Relaxed point defects in BeCdGe2P4 (I-42m)

Each is one defect in a periodic cell, named by the atoms that it adds and removes. Nearby atoms may have rearranged, and its site needn't be the most stable one. Unless it was free, the lattice is the bulk crystal's, which may come from another functional.

One P vacancy (Be6Cd6Ge12P23, charge -3), loosely relaxed in r2SCAN:
47
Lattice="2.7019 -8.1057 -5.4112 2.7019 8.1057 -5.4112 8.1057 -2.7019 5.4112" pbc="T T T"
Ge 5.429 -2.694 -8.054
P 6.96 -1.511 -6.762
P 3.956 1.549 -6.768
P 3.977 -3.971 -6.662
Cd 5.43 -0.014 -5.465
Be 8.019 -2.819 -5.412
Cd 10.812 0.005 -5.379
Be 2.727 2.709 -5.419
Cd 4.68 -6.089 -5.103
P 6.701 -4.115 -4.16
P 12.46 -3.745 -4.072
P 3.924 -1.479 -4.085
P 9.287 -1.55 -4.084
P 6.914 1.506 -4.102
P 3.926 3.926 -4.056
Ge 5.311 -7.993 -2.885
Ge 2.852 -5.458 -2.888
Ge 8.071 -5.416 -2.706
Ge 5.406 -2.734 -2.715
Ge 10.866 -2.649 -2.695
Ge 2.74 0.019 -2.695
Ge 8.125 0.014 -2.736
Ge 5.397 2.686 -2.666
P 9.626 -4.172 -1.387
P 6.631 -1.182 -1.373
P 9.631 -9.575 -1.337
P 6.638 -6.621 -1.323
P 4.195 -4.146 -1.311
P 1.247 -1.186 -1.347
P 9.618 1.225 -1.341
P 6.639 4.186 -1.33
P 4.086 1.286 -1.231
Be 0.126 0.117 -0.134
Be 5.439 -5.373 -0.047
Be 10.79 -5.407 -0.027
Cd 2.747 -2.653 0.049
Cd 8.116 -2.694 -0.006
Be 5.404 0.017 -0.026
Cd 8.214 2.795 0.049
P 9.59 -6.57 1.348
P 6.612 -4.194 1.335
P 9.613 -1.187 1.339
P 6.662 1.244 1.315
P 4.263 -1.185 1.367
Ge 8.131 -5.379 2.687
Ge 5.416 -2.683 2.699
Ge 8.134 0.041 2.732

One P vacancy (Be6Cd6Ge12P23, charge +1), relaxed in r2SCAN:
47
Lattice="2.7019 -8.1057 -5.4112 2.7019 8.1057 -5.4112 8.1057 -2.7019 5.4112" pbc="T T T"
Ge 5.453 -2.726 -8.069
P 6.953 -1.427 -6.811
P 4.008 1.553 -6.841
P 3.96 -3.984 -6.642
Be 8.066 -2.725 -5.423
Cd 5.407 0.005 -5.442
Cd 10.785 -0.05 -5.393
Be 2.751 2.717 -5.437
Be 8.095 2.704 -5.388
Cd 5.407 5.396 -5.367
Cd 5.076 -5.723 -4.983
P 6.799 -3.982 -4.101
P 3.922 -1.484 -4.078
P 9.27 -1.513 -4.067
P 12.398 -3.854 -4.029
P 6.852 1.504 -4.043
P 3.93 3.899 -4.048
Ge 5.48 -8.029 -2.799
Ge 2.782 -5.312 -2.826
Ge 8.133 -5.364 -2.709
Ge 5.423 -2.671 -2.699
Ge 10.838 -2.65 -2.72
Ge 2.728 0.018 -2.72
Ge 8.096 0.016 -2.707
Ge 8.094 5.379 -2.724
Ge 5.368 2.696 -2.632
P 9.576 -9.58 -1.389
P 4.209 -4.183 -1.351
P 9.64 -4.156 -1.352
P 1.258 -1.266 -1.392
P 6.627 -6.589 -1.341
P 6.629 -1.184 -1.326
P 9.613 1.209 -1.342
P 6.615 4.201 -1.31
P 4.094 1.226 -1.208
Be 10.607 5.165 -0.288
Be 10.817 -5.388 -0.032
Cd 8.122 -2.691 0
Be 5.43 0.022 -0.004
Cd 8.168 2.746 0.021
P 9.576 -6.581 1.263
P 6.622 -4.19 1.319
P 4.242 -1.204 1.294
P 9.629 -1.197 1.319
P 6.653 1.241 1.344
Ge 8.095 -5.423 2.675
Ge 8.153 0.025 2.692

One P vacancy (Be6Cd6Ge12P23, charge -1), loosely relaxed in r2SCAN:
47
Lattice="2.7019 -8.1057 -5.4112 2.7019 8.1057 -5.4112 8.1057 -2.7019 5.4112" pbc="T T T"
Ge 5.45 -2.73 -8.036
P 6.96 -1.454 -6.79
P 4.024 1.575 -6.848
P 3.948 -3.981 -6.64
Cd 5.41 0 -5.465
Be 2.77 2.712 -5.463
Be 8.05 -2.744 -5.429
Cd 10.798 0.001 -5.379
Cd 5.011 -5.745 -4.91
P 6.792 -3.998 -4.099
P 3.926 -1.477 -4.077
P 9.286 -1.521 -4.078
P 6.858 1.504 -4.056
P 12.407 -3.842 -4.015
P 3.934 3.919 -4.048
Ge 2.826 -5.365 -2.99
Ge 5.39 -8.016 -2.941
Ge 8.09 -5.398 -2.677
Ge 5.403 -2.703 -2.679
Ge 10.844 -2.636 -2.697
Ge 2.737 0.02 -2.704
Ge 8.109 0.013 -2.718
Ge 5.37 2.696 -2.633
P 9.586 -9.581 -1.364
P 4.165 -4.184 -1.353
P 9.626 -4.158 -1.358
P 1.265 -1.251 -1.36
P 6.618 -6.648 -1.336
P 6.635 -1.186 -1.34
P 9.612 1.223 -1.336
P 6.634 4.196 -1.308
P 4.088 1.242 -1.196
Be 10.642 5.2 -0.26
Be 5.394 -5.404 -0.039
Be 10.791 -5.381 -0.023
Cd 8.114 -2.697 0.009
Be 5.437 0.011 -0.009
Cd 8.176 2.754 0.039
Cd 2.77 -2.693 0.06
P 9.55 -6.53 1.302
P 6.603 -4.206 1.318
P 4.297 -1.214 1.342
P 9.637 -1.196 1.317
P 6.653 1.241 1.346
Ge 8.092 -5.393 2.673
Ge 5.414 -2.718 2.675
Ge 8.154 0.026 2.703

One P vacancy (Be6Cd6Ge12P23, charge -2, atomic moments summing to 0.5 μB), loosely relaxed in r2SCAN:
47
Lattice="2.7019 -8.1057 -5.4112 2.7019 8.1057 -5.4112 8.1057 -2.7019 5.4112" pbc="T T T"
Ge 5.437 -2.728 -8.035
P 6.954 -1.479 -6.784
P 3.992 1.563 -6.815
P 3.951 -3.989 -6.644
Cd 5.419 -0.004 -5.47
Be 8.046 -2.76 -5.426
Cd 10.804 0.021 -5.379
Be 2.747 2.708 -5.445
Cd 4.963 -5.81 -4.96
P 6.774 -4.028 -4.12
P 3.928 -1.472 -4.078
P 9.295 -1.523 -4.085
P 6.889 1.502 -4.08
P 12.411 -3.813 -4.032
P 3.921 3.914 -4.048
Ge 2.843 -5.412 -2.958
Ge 5.353 -8.002 -2.927
Ge 8.089 -5.405 -2.681
Ge 5.413 -2.703 -2.691
Ge 10.85 -2.638 -2.696
Ge 2.736 0.025 -2.704
Ge 8.121 0.016 -2.734
Ge 5.374 2.686 -2.654
P 9.591 -9.575 -1.354
P 9.633 -4.162 -1.371
P 1.265 -1.228 -1.353
P 6.619 -6.635 -1.342
P 4.182 -4.166 -1.348
P 6.642 -1.178 -1.35
P 9.613 1.225 -1.335
P 6.627 4.188 -1.318
P 4.087 1.252 -1.209
Be 5.411 -5.391 -0.048
Be 10.794 -5.39 -0.022
Cd 8.113 -2.704 0.002
Be 5.42 0.005 -0.014
Cd 8.179 2.763 0.043
Cd 2.759 -2.691 0.061
P 9.574 -6.541 1.327
P 6.603 -4.204 1.327
P 9.622 -1.196 1.321
P 6.65 1.235 1.336
P 4.279 -1.21 1.353
Ge 8.106 -5.387 2.682
Ge 5.407 -2.713 2.69
Ge 8.14 0.026 2.715
Be 8.015 -2.814 5.196

One Be vacancy (Be5Cd6Ge12P24, charge -2), loosely relaxed in r2SCAN:
47
Lattice="2.7019 -8.1057 -5.4112 2.7019 8.1057 -5.4112 8.1057 -2.7019 5.4112" pbc="T T T"
Ge 5.352 -2.696 -8.124
P 6.902 -1.509 -6.753
P 3.907 -3.955 -6.73
P 3.916 1.501 -6.744
Be 8.105 -2.716 -5.425
Cd 5.41 -0.008 -5.428
Cd 5.347 -5.479 -5.34
P 3.813 -6.998 -4.08
P 6.883 -3.924 -4.082
P 12.394 -3.82 -4.081
P 3.924 -1.513 -4.091
P 9.328 -1.515 -4.067
P 6.894 1.498 -4.083
P 3.911 3.928 -4.079
Ge 5.383 -8.062 -2.723
Ge 2.752 -5.424 -2.722
Ge 8.106 -5.409 -2.7
Ge 5.412 -2.7 -2.702
Ge 10.836 -2.749 -2.709
Ge 2.677 -0.044 -2.707
Ge 8.132 0.011 -2.71
Ge 5.4 2.716 -2.704
P 9.68 -9.697 -1.333
P 6.638 -6.621 -1.306
P 4.205 -4.175 -1.307
P 9.591 -4.208 -1.31
P 6.628 -1.194 -1.334
P 1.131 -1.115 -1.319
P 4.177 1.21 -1.347
P 9.607 1.231 -1.328
P 6.636 4.2 -1.336
Cd 8.16 -8.185 -0.055
Cd 2.648 -2.647 -0.062
Be 5.422 -5.398 -0.003
Be 10.808 -5.444 -0.008
Cd 8.101 -2.705 0.021
Be 5.394 0.016 -0.02
Be 10.811 0.001 -0.01
Cd 8.167 2.765 0.062
P 9.598 -6.649 1.326
P 4.164 -1.184 1.31
P 9.598 -1.199 1.332
P 6.615 1.235 1.314
P 6.61 -4.201 1.353
Ge 8.166 -5.376 2.717
Ge 5.418 -2.643 2.703
Ge 8.056 -0.025 2.717

One Be vacancy (Be5Cd6Ge12P24, charge -1, atomic moments summing to 0.5 μB), loosely relaxed in r2SCAN:
47
Lattice="2.7019 -8.1057 -5.4112 2.7019 8.1057 -5.4112 8.1057 -2.7019 5.4112" pbc="T T T"
Ge 5.353 -2.69 -8.105
P 3.913 -3.957 -6.716
P 6.902 -1.514 -6.734
P 3.917 1.503 -6.74
Be 8.107 -2.723 -5.417
Cd 10.908 -0.126 -5.423
Cd 5.401 -0.012 -5.424
Be 8.102 2.692 -5.423
Cd 5.353 -5.476 -5.324
P 3.83 -6.993 -4.054
P 6.884 -3.927 -4.07
P 12.385 -3.832 -4.061
P 3.909 -1.512 -4.08
P 9.331 -1.531 -4.059
P 6.884 1.494 -4.087
P 3.895 3.937 -4.071
Ge 5.386 -8.074 -2.698
Ge 2.749 -5.425 -2.706
Ge 8.11 -5.411 -2.689
Ge 10.838 -2.751 -2.696
Ge 5.412 -2.695 -2.697
Ge 2.69 0.016 -2.745
Ge 8.129 0.014 -2.72
Ge 5.404 2.722 -2.709
P 1.052 -1.032 -1.385
P 6.662 -6.649 -1.29
P 9.594 -4.21 -1.306
P 4.175 -4.148 -1.297
P 6.63 -1.188 -1.34
P 4.177 1.224 -1.344
P 9.595 1.24 -1.336
P 6.637 4.189 -1.327
Be 10.804 -5.441 -0.006
Cd 8.103 -2.699 0
Cd 2.602 -2.594 -0.019
Be 5.398 0.015 -0.025
Be 10.822 0.026 -0.033
Cd 8.162 2.757 0.081
P 9.61 -6.642 1.335
P 6.6 -4.208 1.303
P 4.18 -1.177 1.329
P 9.609 -1.18 1.289
P 6.614 1.216 1.332
Ge 8.109 -5.387 2.677
Ge 5.409 -2.704 2.673
Ge 8.109 -0.016 2.691
P 7.068 -1.68 4.033

One Cd vacancy (Be6Cd5Ge12P24, charge -2), relaxed in r2SCAN:
47
Lattice="2.7019 -8.1057 -5.4112 2.7019 8.1057 -5.4112 8.1057 -2.7019 5.4112" pbc="T T T"
Ge 5.453 -2.649 -8.065
Ge 8.057 -0.033 -8.054
Ge 5.372 2.658 -8.053
P 3.924 -3.896 -6.741
P 6.757 -1.345 -6.591
P 4.072 1.35 -6.588
Be 8.079 -2.66 -5.462
Be 2.736 2.655 -5.464
Cd 5.41 -5.416 -5.409
Be 2.758 -2.659 -5.388
Be 8.048 2.655 -5.413
Cd 5.396 5.384 -5.416
P 6.728 1.342 -4.257
P 4.075 -1.333 -4.243
P 3.915 -6.897 -4.058
P 6.902 -3.892 -4.092
P 12.301 -3.906 -4.069
P 9.33 -1.5 -4.068
P 3.891 3.909 -4.065
Ge 5.368 -2.647 -2.78
Ge 2.762 -0.033 -2.789
Ge 8.054 0.037 -2.801
Ge 5.439 2.658 -2.791
Ge 8.106 -5.393 -2.711
Ge 10.864 -2.653 -2.647
P 4.203 -4.186 -1.361
P 1.234 -1.198 -1.362
P 6.618 -1.206 -1.358
P 4.194 1.214 -1.361
P 9.598 1.181 -1.366
P 6.599 4.197 -1.357
P 9.602 -9.597 -1.34
P 6.615 -6.609 -1.331
P 9.613 -4.201 -1.331
Cd 8.123 -8.087 0.02
Cd 8.08 -2.721 -0.011
Be 0.014 -0.004 -0.009
Be 5.392 -0.008 -0.031
Cd 8.12 2.705 -0.017
P 6.582 -4.228 1.334
P 4.171 -1.202 1.342
P 9.595 -1.215 1.311
P 6.611 1.204 1.327
P 9.634 -6.593 1.35
Ge 8.112 -5.408 2.703
Ge 5.394 -2.704 2.694
Ge 8.124 0.007 2.7

One Cd vacancy (Be6Cd5Ge12P24, charge -1, atomic moments summing to 0.5 μB), loosely relaxed in r2SCAN:
47
Lattice="2.7019 -8.1057 -5.4112 2.7019 8.1057 -5.4112 8.1057 -2.7019 5.4112" pbc="T T T"
Ge 5.407 -2.67 -8.088
Ge 8.082 0.011 -8.09
Ge 5.405 2.68 -8.082
P 3.91 -3.9 -6.735
P 6.793 -1.374 -6.658
P 4.054 1.369 -6.64
Cd 5.418 -5.405 -5.414
Be 2.759 -2.656 -5.371
Be 8.081 -2.664 -5.396
Be 2.735 2.653 -5.405
Be 8.046 2.654 -5.4
Cd 5.397 5.384 -5.425
P 4.073 -1.337 -4.231
P 6.736 1.34 -4.244
P 3.916 -6.89 -4.08
P 6.893 -3.898 -4.074
P 12.295 -3.909 -4.093
P 9.344 -1.489 -4.062
P 3.903 3.917 -4.06
Ge 5.374 -2.638 -2.766
Ge 2.763 -0.029 -2.784
Ge 8.053 0.024 -2.787
Ge 5.426 2.645 -2.782
Ge 8.111 -5.391 -2.707
Ge 10.846 -2.691 -2.666
P 4.212 -4.185 -1.358
P 1.24 -1.197 -1.364
P 4.192 1.208 -1.351
P 9.62 1.162 -1.372
P 6.573 4.22 -1.371
P 9.601 -9.598 -1.34
P 6.616 -6.599 -1.326
P 9.611 -4.206 -1.321
P 6.616 -1.201 -1.344
Cd 8.125 -8.086 0.01
Cd 8.075 -2.724 -0.002
Be 0.016 -0.004 -0.017
Be 5.392 -0.005 -0.015
Cd 8.109 2.698 -0.029
P 9.627 -6.597 1.347
P 6.579 -4.232 1.341
P 4.166 -1.208 1.336
P 9.585 -1.223 1.324
P 6.61 1.207 1.329
Ge 8.12 -5.401 2.703
Ge 5.4 -2.695 2.691
Ge 8.117 0.007 2.701

One Ge vacancy (Be6Cd6Ge11P24, charge -4), loosely relaxed in r2SCAN:
47
Lattice="2.7019 -8.1057 -5.4112 2.7019 8.1057 -5.4112 8.1057 -2.7019 5.4112" pbc="T T T"
Ge 5.389 -2.713 -8.119
P 3.908 1.567 -6.866
P 6.887 -1.508 -6.75
P 3.899 -3.9 -6.695
Cd 5.331 0.07 -5.514
Be 8.09 -2.709 -5.415
Cd 5.304 -5.476 -5.276
P 6.882 -3.908 -4.07
P 12.275 -3.916 -4.069
P 3.955 -1.465 -4.068
P 9.319 -1.48 -4.096
P 6.901 1.522 -4.141
P 3.899 3.9 -4.109
P 3.828 -6.929 -3.939
Ge 5.361 -8.104 -2.794
Ge 8.07 -5.418 -2.681
Ge 2.712 -0.009 -2.7
Ge 8.125 0.038 -2.744
Ge 5.404 2.701 -2.743
Ge 5.381 -2.735 -2.617
Ge 10.813 -2.649 -2.63
P 4.199 -4.281 -1.472
P 6.643 -1.154 -1.357
P 9.611 1.239 -1.366
P 9.602 -9.627 -1.272
P 6.621 -6.672 -1.328
P 9.575 -4.197 -1.349
P 1.229 -1.224 -1.329
P 4.176 1.249 -1.317
P 6.61 4.192 -1.336
Be 5.419 -5.341 -0.082
Cd 2.789 -2.792 -0.102
Be 10.791 -0.057 -0.07
Be 10.747 -5.368 0.041
Cd 8.09 -2.691 -0.002
Be 0.078 -0.029 0.038
Be 5.397 -0.005 -0.011
Cd 8.106 2.678 0.006
Cd 8.201 -8.012 0.107
P 6.604 -4.189 1.345
P 4.193 -1.246 1.329
P 9.698 -6.587 1.446
P 9.584 -1.194 1.355
P 6.602 1.19 1.365
Ge 8.183 -5.404 2.607
Ge 5.421 -2.7 2.704
Ge 8.096 -0.01 2.761

One Ge vacancy (Be6Cd6Ge11P24, charge -3, atomic moments summing to 0.5 μB), loosely relaxed in r2SCAN:
47
Lattice="2.7019 -8.1057 -5.4112 2.7019 8.1057 -5.4112 8.1057 -2.7019 5.4112" pbc="T T T"
Be 5.445 -0.035 -10.776
Ge 5.393 -2.711 -8.121
Ge 8.075 -0.003 -8.147
P 3.953 1.596 -6.918
P 3.902 -3.902 -6.707
P 6.873 -1.501 -6.734
Cd 5.31 0.083 -5.503
Be 8.092 -2.704 -5.414
Cd 5.343 -5.442 -5.308
P 6.893 -3.902 -4.066
P 12.266 -3.924 -4.063
P 3.954 -1.469 -4.058
P 9.314 -1.488 -4.088
P 6.888 1.52 -4.126
P 3.902 3.895 -4.105
P 3.885 -6.94 -3.997
Ge 8.087 -5.41 -2.686
Ge 2.708 -0.01 -2.696
Ge 8.117 0.03 -2.745
Ge 5.401 2.706 -2.731
Ge 5.388 -2.74 -2.621
Ge 10.824 -2.641 -2.628
P 4.179 -4.32 -1.515
P 9.608 1.223 -1.358
P 9.594 -9.627 -1.284
P 6.618 -6.634 -1.315
P 9.583 -4.193 -1.344
P 1.241 -1.225 -1.301
P 6.637 -1.162 -1.35
P 4.182 1.236 -1.317
P 6.608 4.195 -1.33
Be 5.399 -5.331 -0.05
Cd 2.792 -2.821 -0.097
Be 10.817 -0.066 -0.072
Be 10.772 -5.362 0.03
Cd 8.097 -2.689 -0.002
Be 5.396 -0.007 -0.002
Cd 8.102 2.675 0.005
Cd 8.172 -8.044 0.093
P 6.606 -4.178 1.349
P 4.176 -1.248 1.32
P 9.595 -1.2 1.35
P 9.643 -6.558 1.395
P 6.604 1.188 1.366
Ge 8.158 -5.396 2.651
Ge 5.408 -2.7 2.708
Ge 8.102 -0.016 2.749

One interstitial P atom (Be6Cd6Ge12P25, charge +1), loosely relaxed in r2SCAN:
49
Lattice="2.7019 -8.1057 -5.4112 2.7019 8.1057 -5.4112 8.1057 -2.7019 5.4112" pbc="T T T"
P 5.392 0.96 -9.33
Ge 5.491 -2.697 -7.983
Ge 5.118 2.812 -7.905
P 3.898 -3.903 -6.7
P 6.97 -1.441 -6.672
P 3.775 1.554 -6.501
Be 8.109 2.616 -5.486
Cd 5.445 -5.337 -5.407
Be 2.704 -2.712 -5.37
Be 8.139 -2.679 -5.37
Cd 10.841 -0.097 -5.42
Cd 5.407 0.024 -5.38
P 4.631 -7.522 -4.527
P 3.911 -1.49 -4.063
P 6.91 1.514 -4.082
P 6.916 -3.887 -4.045
P 9.316 -1.464 -4.006
P 3.927 3.968 -4.028
P 12.434 -3.655 -3.79
Ge 5.7 -8.292 -2.679
Ge 8.12 -5.396 -2.696
Ge 5.399 -2.692 -2.7
Ge 2.726 0.038 -2.704
Ge 8.101 0.052 -2.681
Ge 5.454 2.736 -2.711
Ge 10.674 -2.613 -2.503
P 4.191 -4.264 -1.368
P 1.214 -1.304 -1.445
P 4.249 1.262 -1.357
P 6.646 4.288 -1.376
P 6.689 -6.663 -1.334
P 9.561 -4.224 -1.253
P 6.631 -1.19 -1.336
P 9.595 1.288 -1.311
Cd 2.721 -2.709 -0.022
Cd 8.09 -2.668 0.031
Be 5.477 0.064 -0.047
Cd 8.191 2.906 -0.015
Be 10.713 0.115 0.122
P 6.625 -4.283 1.228
P 4.372 -1.306 1.232
P 9.549 -6.636 1.305
P 6.694 1.327 1.3
P 9.576 -1.181 1.358
Ge 8.086 -5.429 2.603
Ge 5.47 -2.793 2.551
Ge 8.111 0.044 2.67
P 6.828 -1.493 3.879
Be 8.031 -2.75 4.992

One interstitial P atom (Be6Cd6Ge12P25, charge +3), loosely relaxed in r2SCAN:
49
Lattice="2.7019 -8.1057 -5.4112 2.7019 8.1057 -5.4112 8.1057 -2.7019 5.4112" pbc="T T T"
Ge 5.648 -2.748 -8.053
P 3.905 -3.93 -6.804
P 6.971 -1.448 -6.687
P 3.978 1.582 -6.676
Be 8.133 -2.702 -5.401
Cd 5.404 -0.004 -5.401
Be 2.718 2.735 -5.387
Be 8.068 2.71 -5.431
Cd 5.388 -5.533 -5.315
Be 2.701 -2.71 -5.314
P 6.791 -3.831 -4.14
P 3.912 -1.477 -4.072
P 9.306 -1.438 -4.105
P 6.889 1.506 -4.094
P 3.987 3.908 -4.103
P 3.795 -6.992 -4.045
P 12.235 -3.985 -3.881
P 10.783 -5.424 -2.844
Ge 8.108 0.039 -2.756
Ge 5.41 -8.107 -2.723
Ge 2.714 -5.365 -2.698
Ge 7.847 -5.322 -2.702
Ge 5.368 -2.659 -2.708
Ge 2.72 -0.037 -2.699
Ge 5.419 2.69 -2.736
Ge 10.791 -2.445 -2.647
P 9.599 -4.177 -1.412
P 6.649 -1.181 -1.375
P 4.189 1.231 -1.352
P 9.655 1.165 -1.377
P 6.569 4.232 -1.378
P 9.529 -9.7 -1.315
P 6.544 -6.623 -1.314
P 4.212 -4.173 -1.349
P 1.222 -1.249 -1.348
Cd 8.097 2.682 -0.303
Cd 8.117 -8.085 -0.054
Be 5.419 0.016 -0.099
Be 10.787 5.325 -0.09
Cd 2.764 -2.662 -0.003
Cd 8.03 -2.638 0.065
P 9.588 -6.633 1.323
P 6.612 -4.234 1.304
P 9.677 -1.267 1.317
P 4.264 -1.136 1.321
P 6.672 1.27 1.515
Ge 5.391 -2.734 2.642
Ge 8.122 -5.412 2.674
Ge 8.16 -0.261 2.745

One interstitial P atom (Be6Cd6Ge12P25, charge -1), loosely relaxed in r2SCAN:
49
Lattice="2.7019 -8.1057 -5.4112 2.7019 8.1057 -5.4112 8.1057 -2.7019 5.4112" pbc="T T T"
Ge 5.387 -2.712 -8.091
Ge 8.26 -0.152 -8.014
Ge 5.215 2.924 -7.974
P 3.925 -3.939 -6.687
P 6.911 -1.552 -6.686
P 3.897 1.522 -6.642
Cd 5.601 -5.31 -5.444
Be 2.709 -2.713 -5.379
Be 8.149 -2.736 -5.39
Be 13.489 -2.718 -5.398
Cd 5.425 -0.019 -5.401
Cd 5.359 5.416 -5.416
P 4.671 -7.482 -4.503
P 2.949 -6.157 -4.499
P 3.913 -1.487 -4.055
P 9.344 -1.495 -4.054
P 6.927 1.48 -4.107
P 3.904 3.905 -4.061
P 6.948 -3.877 -3.993
P 12.339 -3.88 -4.034
Ge 8.134 -5.418 -2.66
Ge 5.4 -2.68 -2.668
Ge 10.848 -2.671 -2.673
Ge 2.681 -0.004 -2.677
Ge 8.121 0.005 -2.7
Ge 5.439 2.683 -2.743
Ge 10.708 2.759 -2.744
P 4.262 1.201 -1.388
P 6.661 -6.647 -1.294
P 4.198 -4.17 -1.302
P 9.641 -4.199 -1.308
P 1.137 -1.237 -1.349
P 6.638 -1.204 -1.312
P 9.583 1.218 -1.328
P 6.633 4.166 -1.348
Be 5.399 -5.448 -0.054
Cd 8.167 -8.142 0.018
Cd 8.126 -2.716 0.016
Be 5.41 -0.015 0.007
Be 10.764 0.009 0.042
Cd 8.125 2.718 0.049
P 6.569 -4.222 1.262
P 4.248 -1.301 1.323
P 9.488 -6.486 1.362
P 9.577 -1.205 1.373
P 6.62 1.199 1.366
Ge 5.414 -2.777 2.625
Ge 8.071 -0.04 2.756
P 6.841 -1.596 4.019

One interstitial P atom (Be6Cd6Ge12P25, charge +2, atomic moments summing to 0.6 μB), loosely relaxed in r2SCAN:
49
Lattice="2.7019 -8.1057 -5.4112 2.7019 8.1057 -5.4112 8.1057 -2.7019 5.4112" pbc="T T T"
P 5.362 0.934 -9.254
Ge 8.39 -0.253 -8.072
Ge 5.488 -2.72 -7.983
Ge 5.084 2.901 -7.91
P 3.894 -3.904 -6.713
P 6.956 -1.475 -6.665
P 3.791 1.548 -6.533
Be 8.097 2.624 -5.473
Cd 5.454 -5.325 -5.432
Be 2.708 -2.697 -5.393
Be 8.145 -2.695 -5.359
Cd 10.827 -0.087 -5.423
Cd 5.422 0.03 -5.389
P 4.587 -7.462 -4.479
P 3.925 -1.493 -4.09
P 6.902 1.522 -4.076
P 6.916 -3.897 -4.047
P 9.302 -1.453 -4.017
P 3.932 3.97 -4.033
P 12.417 -3.675 -3.804
Ge 8.112 -5.408 -2.7
Ge 5.407 -2.681 -2.712
Ge 2.751 0.042 -2.743
Ge 8.093 0.058 -2.681
Ge 5.453 2.747 -2.703
Ge 10.647 -2.614 -2.519
P 1.27 -1.298 -1.465
P 6.642 -6.675 -1.362
P 4.196 -4.266 -1.39
P 4.245 1.252 -1.366
P 6.65 4.284 -1.356
P 9.545 -4.225 -1.259
P 6.628 -1.185 -1.337
P 9.612 1.279 -1.321
Cd 2.743 -2.708 -0.009
Cd 8.089 -2.657 0.025
Be 5.472 0.063 -0.048
Cd 8.167 2.844 -0.032
Be 10.733 0.114 0.113
P 6.623 -4.259 1.235
P 9.527 -6.596 1.278
P 4.387 -1.31 1.254
P 9.59 -1.179 1.345
P 6.684 1.305 1.31
Ge 8.074 -5.408 2.61
Ge 5.489 -2.791 2.598
Ge 8.123 0.038 2.669
P 6.873 -1.491 3.934
Be 8.104 -2.767 5.03

One interstitial Ge atom (Be6Cd6Ge13P24, charge +4), loosely relaxed in r2SCAN:
49
Lattice="2.7019 -8.1057 -5.4112 2.7019 8.1057 -5.4112 8.1057 -2.7019 5.4112" pbc="T T T"
Ge 8.105 0 -8.094
Ge 5.671 -2.706 -8.042
P 3.913 -3.949 -6.825
P 6.976 -1.445 -6.633
P 3.985 1.607 -6.638
Be 2.689 -2.718 -5.361
Be 8.116 -2.728 -5.364
Cd 5.41 0.017 -5.373
Cd 10.797 -0.006 -5.425
Be 8.062 2.723 -5.407
Be 2.739 2.776 -5.363
Cd 5.367 -5.61 -5.307
P 6.796 -3.92 -4.141
P 3.914 -1.5 -4.105
P 9.298 -1.466 -4.074
P 6.894 1.519 -4.066
P 4.01 3.972 -4.104
P 3.77 -7.018 -4.004
P 12.355 -3.864 -3.888
Ge 10.802 -5.415 -2.982
Ge 2.705 -5.352 -2.687
Ge 7.838 -5.401 -2.682
Ge 5.372 -2.693 -2.729
Ge 2.712 -0.038 -2.746
Ge 8.105 0.031 -2.734
Ge 5.411 2.709 -2.727
Ge 10.817 -2.427 -2.616
P 9.592 -4.188 -1.415
P 1.243 -1.235 -1.369
P 6.638 -1.216 -1.398
P 4.165 1.227 -1.4
P 9.679 1.163 -1.366
P 6.555 4.262 -1.36
P 9.525 -9.695 -1.284
P 6.531 -6.639 -1.257
P 4.213 -4.174 -1.345
Cd 8.124 2.714 -0.391
Be 5.409 0.014 -0.167
Cd 2.803 -2.617 -0.021
Cd 8.016 -2.636 0.083
P 9.58 -6.64 1.309
P 6.606 -4.225 1.331
P 9.663 -1.235 1.286
P 4.277 -1.093 1.352
P 6.565 1.157 1.462
Ge 8.139 -5.4 2.671
Ge 5.393 -2.71 2.661
Ge 8.116 -0.269 2.737
Be 8.096 -2.792 5.3

One interstitial Ge atom (Be6Cd6Ge13P24, charge +2), loosely relaxed in r2SCAN:
49
Lattice="2.7019 -8.1057 -5.4112 2.7019 8.1057 -5.4112 8.1057 -2.7019 5.4112" pbc="T T T"
Ge 5.616 -2.722 -8.052
P 3.941 -3.968 -6.738
P 6.967 -1.442 -6.687
P 3.99 1.589 -6.681
Be 2.705 -2.702 -5.358
Be 8.136 -2.689 -5.393
Cd 5.402 -0.002 -5.392
Be 2.71 2.723 -5.386
Be 8.069 2.7 -5.429
Cd 5.442 -5.499 -5.327
P 3.847 -6.946 -4.07
P 6.829 -3.831 -4.113
P 3.912 -1.486 -4.073
P 9.322 -1.444 -4.086
P 6.888 1.506 -4.081
P 3.958 3.897 -4.083
P 12.326 -3.898 -3.967
Ge 10.796 -5.419 -2.905
Ge 8.073 5.37 -2.758
Ge 5.404 -8.105 -2.727
Ge 2.73 -5.36 -2.71
Ge 7.887 -5.354 -2.694
Ge 5.384 -2.66 -2.708
Ge 2.712 -0.032 -2.709
Ge 8.106 0.025 -2.744
Ge 5.402 2.681 -2.721
Ge 10.826 -2.473 -2.644
P 6.634 -1.181 -1.362
P 9.653 1.164 -1.373
P 6.557 4.227 -1.367
P 9.529 -9.7 -1.316
P 6.547 -6.634 -1.314
P 4.216 -4.173 -1.349
P 9.578 -4.133 -1.337
P 1.22 -1.237 -1.35
P 4.187 1.207 -1.35
Cd 8.097 2.684 -0.3
Be 5.394 -0.008 -0.083
Cd 8.121 -8.087 -0.04
Cd 2.726 -2.696 -0.006
Cd 8.022 -2.645 0.057
P 9.595 -6.618 1.319
P 6.597 -4.23 1.313
P 9.649 -1.263 1.321
P 4.218 -1.175 1.311
P 6.584 1.186 1.425
Ge 8.119 -5.407 2.676
Ge 8.125 -0.23 2.739
Be 8.111 -2.746 5.337
